Relaxed structures: Fm-3m Cu(111) on P63/mmc Re(0001)

9 cells of Cu(111) on 7 of Re(0001), with [1-10] along [5-4-10]; the film is strained by −3.9% and −3.9% in the plane and +2.3% along its normal. The learned potential PET-MAD placed the film on the substrate, for up to three pairs of terminations. DFT then relaxed up to 6 Å on each side of the interface, with the rest of the substrate held and the rest of the film rigid, and the same atoms of each slab alone.

The interface (Cu54Re42), relaxed in r2SCAN+rVV10:
96
Lattice="-1.3755 7.1473 0 -5.502 -4.7649 0 0 0 38.4" pbc="T T F"
Re -5.502 -3.176 7.333
Re -4.127 -0.793 7.333
Re -1.376 -0.793 7.333
Re -5.502 1.589 7.333
Re -2.751 1.589 7.333
Re -4.127 3.972 7.333
Re -1.376 3.972 7.333
Re -5.502 -1.588 9.451
Re -2.751 -1.588 9.451
Re -4.127 0.795 9.451
Re -1.375 0.795 9.451
Re -5.502 3.177 9.451
Re -2.751 3.177 9.451
Re -1.375 5.56 9.451
Re -5.502 -3.177 11.713
Re -4.127 -0.794 11.713
Re -1.375 -0.794 11.713
Re -5.502 1.588 11.713
Re -2.751 1.588 11.713
Re -4.127 3.971 11.713
Re -1.375 3.971 11.713
Re -5.501 -1.592 13.869
Re -2.749 -1.589 13.872
Re -4.124 0.789 13.871
Re -1.377 0.79 13.871
Re -5.503 3.172 13.871
Re -2.749 3.172 13.869
Re -1.375 5.554 13.866
Re -5.505 -3.18 16.177
Re -4.115 -0.807 16.185
Re -1.37 -0.785 16.189
Re -5.496 1.581 16.173
Re -2.757 1.579 16.19
Re -4.123 3.969 16.17
Re -1.376 3.967 16.183
Re -5.502 -1.597 18.304
Re -2.694 -1.618 18.304
Re -4.162 0.743 18.308
Re -1.384 0.843 18.322
Re -5.506 3.176 18.275
Re -2.771 3.171 18.303
Re -1.36 5.561 18.303
Cu -5.073 -2.86 20.565
Cu -5.547 -0.365 20.588
Cu -5.975 1.931 20.567
Cu -1.767 2.712 20.617
Cu -4.162 3.566 20.554
Cu -2.388 5.074 20.609
Cu -3.341 -1.162 20.698
Cu -3.609 1.24 20.715
Cu -1.401 0.253 20.765
Cu -4.637 -1.496 22.749
Cu -5.06 0.894 22.736
Cu -5.525 3.271 22.696
Cu -1.397 4.071 22.726
Cu -3.704 4.873 22.735
Cu -2.784 0.101 22.822
Cu -0.939 1.677 22.76
Cu -3.223 2.511 22.759
Cu -1.841 6.427 22.778
Cu -3.697 -2.553 24.842
Cu -4.613 2.217 24.847
Cu -5.525 -4.14 24.855
Cu -5.991 -1.757 24.858
Cu -1.86 -0.965 24.874
Cu -4.16 -0.171 24.872
Cu -6.442 0.621 24.862
Cu -2.32 1.426 24.877
Cu -2.778 3.809 24.857
Cu -5.076 -2.829 26.97
Cu -3.242 -1.241 26.97
Cu -5.534 -0.446 26.97
Cu -1.408 0.348 26.97
Cu -3.7 1.142 26.97
Cu -5.992 1.936 26.97
Cu -1.866 2.73 26.97
Cu -4.159 3.524 26.97
Cu -2.325 5.113 26.97
Cu -4.622 -1.512 29.05
Cu -2.788 0.076 29.05
Cu -5.081 0.87 29.05
Cu -0.954 1.664 29.05
Cu -3.247 2.459 29.05
Cu -5.539 3.253 29.05
Cu -1.413 4.047 29.05
Cu -3.705 4.841 29.05
Cu -1.871 6.429 29.05
Cu -5.539 -4.159 31.137
Cu -3.705 -2.57 31.137
Cu -5.998 -1.776 31.137
Cu -1.871 -0.982 31.137
Cu -4.164 -0.188 31.137
Cu -6.456 0.606 31.137
Cu -2.33 1.4 31.137
Cu -4.622 2.195 31.137
Cu -2.788 3.783 31.137

The strained slab of Fm-3m Cu(111) alone (Cu54), relaxed in r2SCAN+rVV10:
54
Lattice="-1.3755 7.1473 0 -5.502 -4.7649 0 0 0 24" pbc="T T F"
Cu -5.067 -2.81 6.725
Cu -3.233 -1.222 6.725
Cu -5.526 -0.428 6.725
Cu -1.399 0.366 6.725
Cu -3.692 1.161 6.725
Cu -5.984 1.955 6.725
Cu -1.858 2.749 6.725
Cu -4.15 3.543 6.725
Cu -2.316 5.131 6.725
Cu -4.608 -1.483 8.825
Cu -2.774 0.105 8.825
Cu -5.067 0.899 8.825
Cu -0.94 1.693 8.825
Cu -3.233 2.488 8.825
Cu -5.525 3.282 8.825
Cu -1.399 4.076 8.825
Cu -3.691 4.87 8.825
Cu -1.857 6.458 8.825
Cu -5.525 -4.128 10.931
Cu -3.691 -2.54 10.931
Cu -5.984 -1.746 10.931
Cu -1.857 -0.952 10.931
Cu -4.15 -0.157 10.931
Cu -6.442 0.637 10.931
Cu -2.316 1.431 10.931
Cu -4.608 2.225 10.931
Cu -2.774 3.813 10.931
Cu -5.07 -2.814 13.038
Cu -3.236 -1.226 13.038
Cu -5.528 -0.431 13.038
Cu -1.402 0.363 13.038
Cu -3.695 1.157 13.038
Cu -5.987 1.951 13.038
Cu -1.861 2.745 13.038
Cu -4.153 3.539 13.038
Cu -2.319 5.128 13.038
Cu -4.617 -1.497 15.118
Cu -2.783 0.091 15.118
Cu -5.075 0.885 15.118
Cu -0.949 1.679 15.118
Cu -3.241 2.474 15.118
Cu -5.534 3.268 15.118
Cu -1.407 4.062 15.118
Cu -3.7 4.856 15.118
Cu -1.866 6.444 15.118
Cu -5.534 -4.144 17.204
Cu -3.7 -2.555 17.204
Cu -5.992 -1.761 17.204
Cu -1.866 -0.967 17.204
Cu -4.158 -0.173 17.204
Cu -6.451 0.621 17.204
Cu -2.324 1.415 17.204
Cu -4.617 2.209 17.204
Cu -2.783 3.798 17.204
